Relaxed point defects in ZnSnO3 (R3c)

Each is one defect in a periodic cell, named by the atoms that it adds and removes. Nearby atoms may have rearranged, and its site needn't be the most stable one. Unless it was free, the lattice is the bulk crystal's, which may come from another functional.

Zn in place of one O atom (O47Sn16Zn17, charge +2), loosely relaxed in r2SCAN:
80
Lattice="-5.27 -9.1279 0 -10.54 0 0 -5.27 -3.0426 -9.3468" pbc="T T T"
Sn -15.792 -12.167 -9.344
Zn -12.622 -10.815 -9.309
Sn -18.435 -7.615 -9.32
Sn -13.184 -7.621 -9.316
Sn -15.72 -3.037 -9.237
O -16.518 -10.531 -8.363
O -8.996 -9.116 -8.39
O -11.372 -7.864 -8.378
O -16.647 -7.774 -8.357
O -13.903 -5.979 -8.358
O -8.66 -5.965 -8.372
O -6.334 -4.559 -8.403
O -11.537 -4.52 -8.372
O -13.909 -3.222 -8.373
O -14.144 -9.125 -8.294
O -8.686 -3.063 -8.349
Zn -18.406 -10.642 -7.725
Zn -15.79 -6.079 -7.724
Zn -10.539 -6.101 -7.749
Zn -13.338 -10.595 -7.156
Sn -15.831 -9.102 -6.988
Sn -13.143 -4.571 -6.986
Sn -7.894 -4.558 -7.012
Sn -10.506 -9.074 -6.934
O -9.535 -10.63 -6.091
O -17.638 -9.313 -6.077
O -9.762 -7.432 -6.058
O -15.04 -7.485 -6.037
O -12.118 -6.052 -6.049
O -6.845 -6.007 -6.043
O -14.959 -4.709 -6.043
O -9.681 -4.679 -6.042
O -12.41 -2.932 -6.017
O -7.19 -2.921 -5.951
O -14.826 -10.517 -5.865
O -12.283 -9.3 -5.944
Zn -7.868 -7.59 -5.546
Zn -5.276 -3.048 -5.356
Zn -13.179 -7.586 -5.34
Zn -10.549 -3.039 -5.332
Sn -15.79 -6.068 -4.679
Sn -10.543 -6.041 -4.685
Sn -13.177 -1.536 -4.678
Sn -7.903 -1.505 -4.485
O -8.752 -9.008 -3.83
O -6.3 -7.566 -3.767
O -11.554 -7.519 -3.686
O -14.006 -6.235 -3.695
O -8.744 -6.157 -3.731
O -11.277 -4.426 -3.691
O -3.684 -2.986 -3.706
O -13.929 -8.98 -3.645
O -6.017 -4.487 -3.634
O -8.963 -2.965 -3.623
O -11.421 -1.665 -3.637
O -6.094 -1.699 -3.645
Zn -13.16 -4.549 -3.059
Zn -7.903 -4.504 -3.064
Zn -15.819 -9.113 -2.995
Zn -10.572 -9.119 -3.021
Sn -7.963 -7.611 -2.567
Sn -13.156 -7.582 -2.312
Sn -10.544 -3.035 -2.283
Sn -5.244 -3.045 -2.306
O -6.988 -9.057 -1.463
O -12.109 -9.078 -1.372
O -14.96 -7.764 -1.367
O -12.327 -3.256 -1.361
O -9.62 -7.76 -1.345
O -12.416 -5.981 -1.321
O -9.481 -4.534 -1.339
O -4.199 -4.49 -1.349
O -7.046 -3.263 -1.346
O -9.793 -1.392 -1.305
O -4.487 -1.408 -1.339
O -7.158 -6.192 -1.196
Zn -5.187 -6.049 -0.792
Zn -2.595 -1.581 -0.782
Zn -10.537 -6.107 -0.73
Zn -7.874 -1.537 -0.692

Zn in place of one O atom (O47Sn16Zn17, charge +4), loosely relaxed in r2SCAN:
80
Lattice="-5.27 -9.1279 0 -10.54 0 0 -5.27 -3.0426 -9.3468" pbc="T T T"
Sn -13.171 -7.603 -9.302
Sn -7.893 -7.602 -9.305
Sn -10.597 -3.061 -9.323
O -16.54 -10.51 -8.386
O -9.018 -9.103 -8.364
O -16.631 -7.764 -8.363
O -13.93 -5.966 -8.38
O -8.64 -5.924 -8.377
O -11.599 -4.546 -8.393
O -6.296 -4.426 -8.379
O -14.032 -3.198 -8.372
O -14.094 -9.152 -8.266
O -11.371 -7.884 -8.339
O -8.785 -3.044 -8.251
Zn -18.443 -10.652 -7.746
Zn -15.811 -6.058 -7.711
Zn -10.528 -6.072 -7.716
Zn -13.329 -10.592 -7.066
Sn -15.85 -9.101 -6.992
Sn -13.168 -4.572 -6.993
Sn -7.897 -4.539 -6.996
Sn -10.452 -8.988 -6.845
O -9.554 -10.608 -6.083
O -17.643 -9.299 -6.061
O -12.106 -6.052 -6.054
O -6.803 -5.979 -6.076
O -9.693 -4.686 -6.053
O -12.415 -2.915 -6.064
O -15.031 -7.498 -6.038
O -9.699 -7.374 -6.022
O -14.949 -4.706 -6.036
O -7.163 -2.894 -5.973
O -12.252 -9.312 -5.942
O -14.84 -10.483 -5.815
Zn -7.812 -7.553 -5.553
Zn -10.55 -3.042 -5.381
Zn -5.256 -3.049 -5.355
Zn -13.165 -7.585 -5.349
Sn -15.754 -6.052 -4.688
Sn -10.531 -6.041 -4.658
Sn -13.183 -1.548 -4.694
Sn -7.872 -1.536 -4.435
O -8.7 -9.048 -3.751
O -6.243 -7.585 -3.79
O -13.874 -8.969 -3.663
O -14.003 -6.258 -3.674
O -8.7 -6.168 -3.737
O -11.305 -4.438 -3.701
O -8.963 -3.022 -3.683
O -3.671 -2.994 -3.707
O -11.525 -7.517 -3.649
O -5.994 -4.489 -3.644
O -11.451 -1.684 -3.618
O -6.07 -1.7 -3.624
Zn -15.757 -9.178 -3.337
Zn -13.177 -4.564 -3.055
Zn -7.87 -4.517 -3.056
Zn -10.546 -9.119 -3.024
Sn -7.871 -7.611 -2.61
Sn -13.167 -7.583 -2.296
Sn -10.539 -3.106 -2.325
Sn -5.218 -3.049 -2.307
O -9.668 -1.489 -1.469
O -12.13 -9.077 -1.363
O -7.018 -3.313 -1.361
O -14.998 -7.764 -1.301
O -9.575 -7.751 -1.313
O -12.448 -5.972 -1.32
O -9.461 -4.575 -1.341
O -4.185 -4.486 -1.336
O -12.289 -3.23 -1.321
O -4.501 -1.387 -1.319
O -6.961 -8.974 -1.194
O -7.139 -6.22 -1.147
Zn -10.588 -6.087 -0.773
Zn -2.628 -1.592 -0.764
Zn -5.193 -6.021 -0.74
Zn -7.805 -1.602 -0.717
Sn -10.409 -0.191 -0.171
Zn -8.021 -7.668 -0.035

Zn in place of one O atom (O47Sn16Zn17, charge +3, atomic moments summing to 0.7 μB), loosely relaxed in r2SCAN:
80
Lattice="-5.27 -9.1279 0 -10.54 0 0 -5.27 -3.0426 -9.3468" pbc="T T T"
Sn -13.171 -7.594 -9.316
Sn -7.893 -7.61 -9.311
Sn -10.579 -3.066 -9.328
O -16.526 -10.522 -8.382
O -8.998 -9.113 -8.385
O -11.37 -7.869 -8.363
O -16.627 -7.778 -8.366
O -13.924 -5.973 -8.367
O -8.652 -5.953 -8.368
O -11.576 -4.545 -8.38
O -6.335 -4.488 -8.391
O -13.973 -3.216 -8.387
O -14.084 -9.148 -8.277
O -8.761 -3.071 -8.281
Zn -18.426 -10.655 -7.737
Zn -15.808 -6.066 -7.724
Zn -10.535 -6.094 -7.727
Zn -13.255 -10.601 -7.1
Sn -15.824 -9.115 -6.992
Sn -13.159 -4.571 -6.99
Sn -7.9 -4.556 -6.996
Sn -10.474 -9.044 -6.905
O -9.529 -10.622 -6.085
O -17.628 -9.312 -6.074
O -6.818 -6.001 -6.063
O -15.028 -7.498 -6.047
O -9.735 -7.417 -6.04
O -12.112 -6.053 -6.047
O -14.956 -4.71 -6.041
O -9.687 -4.688 -6.039
O -12.403 -2.928 -6.041
O -14.802 -10.514 -5.857
O -12.25 -9.302 -5.92
O -7.168 -2.919 -5.949
Zn -7.841 -7.58 -5.581
Zn -13.171 -7.587 -5.351
Zn -10.54 -3.04 -5.351
Zn -5.255 -3.048 -5.349
Sn -15.765 -6.066 -4.688
Sn -10.537 -6.045 -4.668
Sn -13.169 -1.545 -4.688
Sn -7.887 -1.521 -4.449
O -8.717 -9.036 -3.788
O -6.247 -7.592 -3.788
O -13.892 -8.974 -3.654
O -13.992 -6.249 -3.696
O -8.716 -6.157 -3.744
O -11.285 -4.431 -3.688
O -3.674 -2.99 -3.704
O -11.515 -7.518 -3.643
O -6.001 -4.498 -3.634
O -8.964 -2.988 -3.64
O -11.427 -1.669 -3.629
O -6.077 -1.71 -3.641
Zn -15.767 -9.149 -3.118
Zn -13.166 -4.557 -3.058
Zn -7.885 -4.508 -3.056
Zn -10.55 -9.137 -3.035
Sn -7.893 -7.606 -2.628
Sn -13.156 -7.58 -2.308
Sn -10.546 -3.061 -2.295
Sn -5.232 -3.049 -2.303
O -12.115 -9.076 -1.372
O -14.987 -7.758 -1.359
O -7.04 -3.263 -1.356
O -9.774 -1.41 -1.372
O -6.974 -8.999 -1.304
O -9.553 -7.744 -1.294
O -12.434 -5.972 -1.327
O -9.472 -4.551 -1.337
O -4.194 -4.49 -1.342
O -12.315 -3.24 -1.337
O -4.494 -1.39 -1.333
O -7.15 -6.188 -1.195
Zn -10.574 -6.091 -0.764
Zn -5.203 -6.036 -0.767
Zn -2.616 -1.585 -0.76
Zn -7.88 -1.549 -0.699
Zn -7.917 -7.685 -0.042
Sn -10.481 -0.039 -0.02

Zn in place of one Sn atom (O48Sn15Zn17, charge -2), loosely relaxed in r2SCAN:
80
Lattice="-5.27 -9.1279 0 -10.54 0 0 -5.27 -3.0426 -9.3468" pbc="T T T"
Sn -13.165 -7.593 -9.339
Sn -7.922 -7.605 -9.34
Sn -10.534 -3.058 -9.34
Zn -5.269 -3.042 -9.225
O -16.562 -10.543 -8.363
O -11.279 -10.473 -8.363
O -14.205 -9.072 -8.362
O -16.66 -7.766 -8.362
O -6.369 -4.531 -8.363
O -13.97 -3.25 -8.36
O -8.915 -9.059 -8.328
O -11.405 -7.74 -8.326
O -13.925 -6.002 -8.329
O -8.674 -6.007 -8.327
O -11.537 -4.509 -8.325
O -8.776 -3.193 -8.328
Zn -18.474 -10.685 -7.778
Zn -13.127 -10.659 -7.777
Zn -15.823 -6.039 -7.781
Zn -10.539 -6.087 -7.699
Sn -15.81 -9.128 -7.001
Sn -10.549 -9.141 -7.001
Sn -7.889 -4.565 -7.002
Sn -13.181 -4.55 -7.001
O -14.78 -10.591 -6.021
O -9.499 -10.598 -6.008
O -17.595 -9.291 -6.024
O -12.325 -9.274 -5.986
O -15.059 -7.5 -6.026
O -9.8 -7.509 -6.007
O -12.146 -6.015 -6.006
O -6.892 -6.034 -5.983
O -14.972 -4.732 -6.011
O -9.678 -4.732 -6.007
O -12.41 -2.95 -5.983
O -7.153 -2.925 -6.011
Zn -13.184 -7.599 -5.365
Zn -7.91 -7.619 -5.366
Zn -10.529 -3.041 -5.365
Zn -5.27 -3.042 -5.385
Sn -13.183 -10.64 -4.658
Sn -10.541 -6.085 -4.658
Sn -5.274 -6.096 -4.659
Sn -13.164 -1.52 -4.658
O -13.936 -9.022 -3.679
O -8.676 -9.008 -3.714
O -6.297 -7.556 -3.679
O -11.573 -7.543 -3.673
O -8.763 -6.25 -3.672
O -14.004 -6.237 -3.713
O -11.286 -4.462 -3.673
O -6.016 -4.451 -3.673
O -8.939 -3.011 -3.713
O -3.674 -2.984 -3.671
O -11.388 -1.678 -3.677
O -6.119 -1.69 -3.67
Zn -10.545 -9.131 -3.038
Zn -13.176 -4.557 -3.037
Zn -7.898 -4.569 -3.037
Zn -15.813 -9.128 -2.788
Sn -13.18 -7.606 -2.319
Sn -7.905 -7.61 -2.32
Sn -10.537 -3.04 -2.318
Sn -5.27 -3.043 -2.293
O -12.114 -9.084 -1.363
O -6.885 -9.025 -1.365
O -14.915 -7.784 -1.363
O -9.706 -7.769 -1.352
O -12.417 -5.969 -1.351
O -7.158 -5.947 -1.365
O -12.353 -3.225 -1.364
O -9.824 -1.449 -1.362
O -9.503 -4.52 -1.349
O -4.275 -4.545 -1.325
O -7.071 -3.157 -1.327
O -4.469 -1.427 -1.327
Zn -5.287 -6.215 -0.671
Zn -10.541 -6.086 -0.693
Zn -2.516 -1.47 -0.669
Zn -8.008 -1.444 -0.669

Zn in place of one Sn atom (O48Sn15Zn17, charge -1, atomic moments summing to 0.9 μB), loosely relaxed in r2SCAN:
80
Lattice="-5.27 -9.1279 0 -10.54 0 0 -5.27 -3.0426 -9.3468" pbc="T T T"
Sn -13.162 -7.592 -9.336
Sn -7.92 -7.608 -9.342
Sn -10.534 -3.056 -9.336
Zn -5.271 -3.034 -9.234
O -16.568 -10.543 -8.36
O -11.28 -10.481 -8.365
O -14.209 -9.069 -8.363
O -16.663 -7.766 -8.359
O -6.349 -4.52 -8.374
O -13.993 -3.239 -8.369
O -8.921 -9.069 -8.341
O -11.395 -7.736 -8.331
O -13.932 -5.988 -8.342
O -8.657 -5.989 -8.331
O -11.554 -4.502 -8.326
O -8.764 -3.196 -8.336
Zn -18.469 -10.679 -7.758
Zn -13.135 -10.652 -7.767
Zn -15.823 -6.053 -7.768
Zn -10.536 -6.078 -7.694
Sn -15.808 -9.128 -6.993
Sn -10.55 -9.135 -6.998
Sn -13.185 -4.564 -6.991
Sn -7.895 -4.554 -6.984
O -14.779 -10.597 -6.023
O -9.498 -10.598 -6.013
O -17.599 -9.29 -6.024
O -12.325 -9.279 -5.989
O -15.057 -7.498 -6.024
O -9.793 -7.505 -6.014
O -12.143 -6.021 -6.008
O -6.885 -6.03 -5.99
O -14.976 -4.731 -6.015
O -9.687 -4.732 -6.014
O -12.419 -2.947 -5.992
O -7.146 -2.921 -6.016
Zn -13.182 -7.602 -5.368
Zn -7.907 -7.615 -5.366
Zn -10.534 -3.041 -5.37
Zn -5.268 -3.041 -5.367
Sn -13.185 -10.641 -4.655
Sn -10.539 -6.087 -4.659
Sn -5.273 -6.1 -4.655
Sn -2.626 -1.515 -4.657
O -13.938 -9.022 -3.675
O -8.666 -9.006 -3.699
O -6.288 -7.567 -3.668
O -11.568 -7.547 -3.676
O -8.757 -6.25 -3.675
O -14.007 -6.243 -3.701
O -11.291 -4.458 -3.681
O -6.014 -4.455 -3.675
O -8.942 -3.012 -3.713
O -3.673 -2.982 -3.672
O -11.386 -1.669 -3.675
O -6.119 -1.692 -3.671
Zn -10.542 -9.134 -3.039
Zn -13.178 -4.558 -3.042
Zn -7.896 -4.567 -3.04
Zn -15.808 -9.135 -2.809
Sn -13.171 -7.612 -2.325
Sn -7.903 -7.6 -2.315
Sn -10.538 -3.048 -2.324
Sn -5.272 -3.046 -2.293
O -12.121 -9.084 -1.354
O -6.871 -9.041 -1.353
O -14.938 -7.798 -1.366
O -7.154 -5.951 -1.358
O -12.347 -3.221 -1.359
O -9.824 -1.433 -1.376
O -9.7 -7.771 -1.348
O -12.419 -5.977 -1.349
O -9.505 -4.516 -1.345
O -4.27 -4.549 -1.327
O -7.072 -3.164 -1.332
O -4.475 -1.427 -1.326
Zn -5.286 -6.198 -0.663
Zn -10.539 -6.087 -0.691
Zn -8 -1.459 -0.683
Zn -2.546 -1.483 -0.671

Sn in place of one O atom (O47Sn17Zn16, charge +2), loosely relaxed in r2SCAN:
80
Lattice="-5.27 -9.1279 0 -10.54 0 0 -5.27 -3.0426 -9.3468" pbc="T T T"
Sn -15.795 -12.159 -9.334
Sn -13.206 -7.593 -9.302
Sn -7.912 -7.609 -9.326
Sn -15.441 -3.293 -9.258
Sn -12.252 -10.87 -9.108
O -9.077 -9.122 -8.434
O -11.412 -7.839 -8.357
O -8.672 -5.983 -8.375
O -13.906 -5.933 -8.36
O -11.5 -4.56 -8.384
O -6.353 -4.638 -8.409
O -13.691 -3.23 -8.376
O -16.536 -10.534 -8.334
O -14.303 -8.974 -8.296
O -16.722 -7.749 -8.321
O -8.732 -3.152 -8.334
Zn -10.525 -6.123 -7.751
Zn -18.438 -10.585 -7.718
Zn -15.785 -6.101 -7.674
Zn -13.498 -10.484 -7.155
Sn -15.912 -9.066 -6.968
Sn -13.099 -4.574 -6.953
Sn -7.902 -4.569 -7.005
Sn -10.555 -9.049 -6.909
O -9.556 -10.629 -6.136
O -17.704 -9.304 -6.074
O -9.773 -7.425 -6.062
O -14.958 -4.7 -6.064
O -15.089 -7.463 -6.02
O -12.129 -6.071 -6.031
O -6.867 -5.992 -6.004
O -9.696 -4.696 -6.043
O -12.399 -2.93 -5.967
O -7.215 -2.901 -5.969
O -12.322 -9.27 -5.906
O -14.895 -10.477 -5.837
Zn -7.893 -7.567 -5.51
Zn -5.295 -3.043 -5.394
Zn -13.224 -7.576 -5.33
Zn -10.536 -3.049 -5.345
Sn -5.264 -6.053 -4.664
Sn -10.553 -6.041 -4.684
Sn -2.64 -1.529 -4.661
Sn -7.906 -1.506 -4.486
O -8.78 -9.003 -3.851
O -13.916 -8.969 -3.672
O -11.532 -7.514 -3.677
O -6.337 -7.547 -3.748
O -14.001 -6.219 -3.716
O -8.756 -6.143 -3.732
O -11.291 -4.423 -3.701
O -8.984 -2.987 -3.687
O -3.689 -2.983 -3.727
O -6.1 -1.707 -3.658
O -6.02 -4.471 -3.645
O -11.439 -1.612 -3.575
Zn -13.162 -4.54 -3.071
Zn -7.904 -4.495 -3.071
Zn -15.802 -9.06 -3.016
Zn -10.582 -9.135 -3.011
Sn -8.03 -7.603 -2.566
Sn -13.12 -7.574 -2.336
Sn -10.545 -3.058 -2.314
Sn -5.232 -3.036 -2.333
O -14.929 -7.805 -1.454
O -12.079 -9.082 -1.394
O -7.12 -9.022 -1.432
O -9.461 -4.544 -1.368
O -4.177 -4.475 -1.39
O -12.321 -3.253 -1.373
O -7.022 -3.325 -1.375
O -9.63 -1.494 -1.382
O -4.5 -1.407 -1.358
O -9.662 -7.737 -1.332
O -12.414 -5.978 -1.305
O -7.107 -6.215 -1.187
Zn -5.085 -6.067 -0.904
Zn -10.54 -6.085 -0.676
Zn -7.705 -1.597 -0.712
Zn -2.623 -1.608 -0.748

Sn in place of one O atom (O47Sn17Zn16, charge +4), loosely relaxed in r2SCAN:
80
Lattice="-5.27 -9.1279 0 -10.54 0 0 -5.27 -3.0426 -9.3468" pbc="T T T"
Sn -12.813 -10.737 -9.264
Sn -18.426 -7.614 -9.303
Sn -13.191 -7.538 -9.309
Sn -10.568 -3.067 -9.315
O -16.512 -10.512 -8.383
O -9.021 -9.106 -8.384
O -11.389 -7.882 -8.386
O -13.952 -5.937 -8.367
O -8.646 -5.942 -8.377
O -11.585 -4.55 -8.389
O -6.34 -4.46 -8.423
O -13.95 -3.204 -8.393
O -14.092 -9.112 -8.275
O -16.635 -7.765 -8.347
O -8.786 -3.076 -8.255
Zn -18.426 -10.638 -7.743
Zn -10.535 -6.094 -7.732
Zn -15.828 -6.05 -7.704
Sn -15.854 -9.098 -6.976
Sn -13.164 -4.569 -6.982
Sn -7.916 -4.545 -6.987
Zn -13.328 -10.546 -6.945
Sn -10.501 -9.038 -6.898
O -9.563 -10.633 -6.112
O -17.666 -9.309 -6.085
O -9.754 -7.399 -6.066
O -12.136 -6.064 -6.051
O -6.817 -5.984 -6.081
O -9.715 -4.684 -6.056
O -12.415 -2.917 -6.06
O -15.04 -7.491 -6.039
O -14.968 -4.702 -6.044
O -12.244 -9.28 -5.854
O -7.207 -2.921 -5.917
O -14.866 -10.477 -5.788
Zn -7.857 -7.559 -5.667
Zn -5.284 -3.049 -5.352
Zn -13.196 -7.585 -5.338
Zn -10.564 -3.046 -5.345
Sn -15.769 -6.06 -4.686
Sn -10.561 -6.041 -4.683
Sn -13.193 -1.554 -4.704
Sn -7.908 -1.535 -4.381
O -8.787 -9.057 -3.822
O -6.266 -7.601 -3.828
O -8.736 -6.149 -3.784
O -14 -6.254 -3.682
O -11.307 -4.434 -3.702
O -3.683 -2.992 -3.71
O -13.896 -8.968 -3.624
O -11.488 -7.495 -3.593
O -6 -4.507 -3.624
O -8.976 -3.029 -3.643
O -11.453 -1.686 -3.632
O -6.088 -1.74 -3.632
Zn -15.791 -9.161 -3.184
Zn -10.604 -9.167 -3.072
Zn -13.174 -4.555 -3.061
Zn -7.878 -4.534 -3.053
Sn -7.94 -7.624 -2.725
Sn -13.153 -7.567 -2.294
Sn -10.549 -3.092 -2.31
Sn -5.223 -3.057 -2.302
O -12.075 -9.054 -1.379
O -6.977 -9.051 -1.423
O -4.164 -4.478 -1.35
O -7.028 -3.263 -1.354
O -9.71 -1.454 -1.417
O -14.992 -7.77 -1.33
O -7.126 -6.166 -1.288
O -12.415 -5.99 -1.289
O -9.467 -4.569 -1.337
O -12.299 -3.262 -1.337
O -4.496 -1.374 -1.344
O -9.348 -7.716 -1.142
Zn -5.157 -6.011 -0.778
Zn -2.63 -1.634 -0.798
Zn -10.552 -6.103 -0.715
Zn -7.815 -1.542 -0.706
Sn -10.393 -0.131 -0.066

Sn in place of one O atom (O47Sn17Zn16, charge +6), loosely relaxed in r2SCAN:
80
Lattice="-5.27 -9.1279 0 -10.54 0 0 -5.27 -3.0426 -9.3468" pbc="T T T"
Sn -7.894 -7.599 -9.286
Sn -13.157 -7.517 -9.295
Sn -10.689 -3.107 -9.318
O -16.505 -10.497 -8.42
O -11.382 -7.932 -8.358
O -16.613 -7.782 -8.36
O -13.961 -5.938 -8.377
O -8.622 -5.9 -8.37
O -11.611 -4.603 -8.39
O -6.32 -4.368 -8.389
O -13.967 -3.207 -8.386
O -9.006 -9.09 -8.342
O -14.002 -9.179 -8.241
O -8.824 -2.989 -8.224
Zn -18.438 -10.647 -7.738
Zn -10.513 -6.093 -7.701
Zn -15.828 -6.048 -7.706
Sn -15.873 -9.108 -6.962
Sn -13.166 -4.574 -6.971
Sn -7.891 -4.539 -6.963
Zn -13.305 -10.54 -6.889
Sn -10.445 -9.004 -6.826
O -9.553 -10.64 -6.101
O -17.667 -9.316 -6.071
O -15.013 -7.503 -6.066
O -12.11 -6.065 -6.058
O -6.778 -5.983 -6.099
O -9.7 -4.675 -6.074
O -12.394 -2.912 -6.078
O -9.71 -7.359 -6.044
O -14.958 -4.697 -6.046
O -12.214 -9.289 -5.859
O -7.179 -2.895 -5.944
O -14.868 -10.458 -5.767
Zn -7.817 -7.549 -5.733
Zn -10.546 -3.048 -5.369
Zn -13.168 -7.579 -5.337
Zn -5.262 -3.054 -5.34
Sn -15.735 -6.048 -4.698
Sn -10.551 -6.032 -4.667
Sn -13.189 -1.581 -4.7
Sn -7.87 -1.541 -4.34
O -8.754 -9.087 -3.791
O -6.199 -7.615 -3.845
O -8.703 -6.117 -3.789
O -13.997 -6.261 -3.682
O -11.306 -4.433 -3.701
O -8.981 -3.035 -3.676
O -3.668 -3.012 -3.697
O -13.873 -8.957 -3.648
O -11.504 -7.494 -3.605
O -5.988 -4.509 -3.628
O -11.489 -1.685 -3.579
O -6.049 -1.728 -3.617
Zn -15.747 -9.216 -3.383
Zn -10.583 -9.133 -3.057
Zn -13.172 -4.574 -3.051
Zn -7.86 -4.504 -3.065
Sn -7.877 -7.615 -2.815
Sn -13.184 -7.571 -2.294
Sn -10.544 -3.119 -2.319
Sn -5.199 -3.056 -2.298
O -9.671 -1.492 -1.486
O -12.146 -9.086 -1.389
O -7.016 -3.298 -1.377
O -15.018 -7.764 -1.277
O -9.544 -7.713 -1.335
O -12.485 -5.964 -1.316
O -9.442 -4.593 -1.317
O -4.184 -4.469 -1.305
O -12.266 -3.251 -1.292
O -4.498 -1.359 -1.304
O -6.993 -8.959 -1.204
O -7.136 -6.245 -1.188
Zn -10.65 -6.043 -0.784
Zn -2.635 -1.649 -0.781
Zn -5.154 -6.012 -0.71
Zn -7.822 -1.603 -0.727
Sn -10.349 -0.208 -0.151
Sn -8.026 -7.655 -0.042

Sn in place of one O atom (O47Sn17Zn16, charge +3, atomic moments summing to 0.9 μB), loosely relaxed in r2SCAN:
80
Lattice="-5.27 -9.1279 0 -10.54 0 0 -5.27 -3.0426 -9.3468" pbc="T T T"
Sn -12.813 -10.796 -9.27
Sn -18.438 -7.62 -9.313
Sn -13.195 -7.536 -9.309
Sn -15.62 -3.128 -9.289
Sn -10.577 -3.082 -9.329
O -16.508 -10.529 -8.375
O -9.03 -9.127 -8.397
O -11.391 -7.897 -8.378
O -8.661 -5.98 -8.371
O -13.941 -5.937 -8.354
O -11.562 -4.579 -8.39
O -6.373 -4.54 -8.425
O -13.829 -3.229 -8.4
O -14.164 -9.036 -8.28
O -16.667 -7.767 -8.337
O -8.803 -3.168 -8.311
Zn -18.411 -10.633 -7.733
Zn -15.824 -6.063 -7.706
Zn -10.531 -6.118 -7.74
Zn -13.258 -10.47 -6.991
Sn -15.852 -9.097 -6.982
Sn -13.14 -4.574 -6.971
Sn -7.916 -4.557 -6.999
Sn -10.486 -9.039 -6.893
O -9.552 -10.644 -6.126
O -17.662 -9.323 -6.09
O -9.749 -7.4 -6.064
O -6.83 -5.982 -6.053
O -14.966 -4.699 -6.051
O -15.054 -7.481 -6.039
O -12.122 -6.071 -6.048
O -9.706 -4.684 -6.049
O -12.399 -2.927 -6.026
O -7.209 -2.909 -5.931
O -14.824 -10.491 -5.836
O -12.222 -9.25 -5.821
Zn -7.851 -7.571 -5.654
Zn -5.286 -3.05 -5.354
Zn -13.21 -7.569 -5.332
Zn -10.543 -3.038 -5.341
Sn -15.777 -6.06 -4.68
Sn -10.556 -6.03 -4.681
Sn -13.179 -1.554 -4.688
Sn -7.916 -1.532 -4.389
O -8.805 -9.047 -3.863
O -6.288 -7.593 -3.823
O -8.748 -6.138 -3.762
O -13.984 -6.237 -3.715
O -11.293 -4.42 -3.697
O -3.685 -2.99 -3.715
O -13.903 -8.967 -3.642
O -11.48 -7.492 -3.596
O -6.01 -4.501 -3.625
O -8.978 -3.014 -3.634
O -11.428 -1.653 -3.628
O -6.095 -1.748 -3.645
Zn -10.607 -9.175 -3.071
Zn -15.793 -9.116 -3.051
Zn -13.163 -4.546 -3.068
Zn -7.887 -4.527 -3.033
Sn -7.973 -7.631 -2.715
Sn -13.143 -7.56 -2.313
Sn -10.554 -3.058 -2.294
Sn -5.226 -3.058 -2.304
O -7.049 -9.037 -1.475
O -12.069 -9.065 -1.405
O -14.967 -7.768 -1.402
O -4.178 -4.497 -1.363
O -12.324 -3.265 -1.36
O -7.034 -3.262 -1.357
O -9.74 -1.424 -1.365
O -4.499 -1.388 -1.365
O -7.142 -6.171 -1.271
O -12.406 -5.983 -1.298
O -9.475 -4.543 -1.338
O -9.397 -7.708 -1.145
Zn -5.162 -6.047 -0.805
Zn -2.625 -1.625 -0.781
Zn -10.546 -6.089 -0.703
Zn -7.83 -1.538 -0.704

Sn in place of one O atom (O47Sn17Zn16, charge +5, atomic moments summing to 0.7 μB), loosely relaxed in r2SCAN:
80
Lattice="-5.27 -9.1279 0 -10.54 0 0 -5.27 -3.0426 -9.3468" pbc="T T T"
Sn -13.036 -10.729 -9.307
Sn -7.887 -7.609 -9.296
Sn -13.181 -7.528 -9.303
Sn -10.621 -3.084 -9.318
O -16.513 -10.507 -8.397
O -9.02 -9.1 -8.369
O -11.391 -7.903 -8.369
O -16.622 -7.773 -8.352
O -13.96 -5.935 -8.374
O -8.632 -5.922 -8.378
O -11.6 -4.572 -8.394
O -6.333 -4.408 -8.41
O -13.964 -3.202 -8.389
O -14.059 -9.143 -8.269
O -8.814 -3.051 -8.25
Zn -18.433 -10.642 -7.74
Zn -10.525 -6.091 -7.723
Zn -15.829 -6.049 -7.698
Sn -15.863 -9.106 -6.968
Sn -13.166 -4.57 -6.977
Sn -7.91 -4.537 -6.976
Zn -13.288 -10.515 -6.913
Sn -10.471 -9.016 -6.86
O -9.56 -10.635 -6.109
O -17.669 -9.313 -6.083
O -15.03 -7.496 -6.052
O -9.726 -7.374 -6.058
O -12.126 -6.063 -6.055
O -6.799 -5.978 -6.093
O -9.712 -4.679 -6.067
O -12.405 -2.914 -6.069
O -14.965 -4.701 -6.046
O -7.194 -2.903 -5.934
O -14.853 -10.47 -5.79
O -12.219 -9.269 -5.839
Zn -7.83 -7.552 -5.688
Zn -10.553 -3.043 -5.359
Zn -13.186 -7.575 -5.333
Zn -5.275 -3.05 -5.35
Sn -15.756 -6.056 -4.691
Sn -10.557 -6.035 -4.679
Sn -13.19 -1.566 -4.703
Sn -7.897 -1.537 -4.361
O -8.772 -9.071 -3.805
O -6.246 -7.61 -3.839
O -8.721 -6.131 -3.788
O -14.002 -6.257 -3.678
O -11.311 -4.435 -3.704
O -8.983 -3.036 -3.666
O -3.678 -3.001 -3.708
O -13.887 -8.959 -3.633
O -11.49 -7.491 -3.592
O -5.996 -4.509 -3.628
O -11.463 -1.683 -3.614
O -6.076 -1.737 -3.624
Zn -15.77 -9.179 -3.252
Zn -10.596 -9.156 -3.065
Zn -13.176 -4.562 -3.058
Zn -7.87 -4.517 -3.06
Sn -7.918 -7.616 -2.761
Sn -13.165 -7.566 -2.293
Sn -10.549 -3.111 -2.319
Sn -5.212 -3.06 -2.303
O -9.683 -1.48 -1.458
O -12.106 -9.067 -1.384
O -7.023 -3.283 -1.366
O -6.973 -9.019 -1.326
O -15.015 -7.771 -1.31
O -12.441 -5.983 -1.296
O -9.457 -4.583 -1.332
O -4.172 -4.479 -1.332
O -12.284 -3.258 -1.319
O -4.501 -1.371 -1.33
O -9.419 -7.72 -1.212
O -7.129 -6.206 -1.245
Zn -2.641 -1.648 -0.786
Zn -10.59 -6.086 -0.739
Zn -5.162 -6.009 -0.732
Zn -7.81 -1.572 -0.714
Sn -10.369 -0.18 -0.118
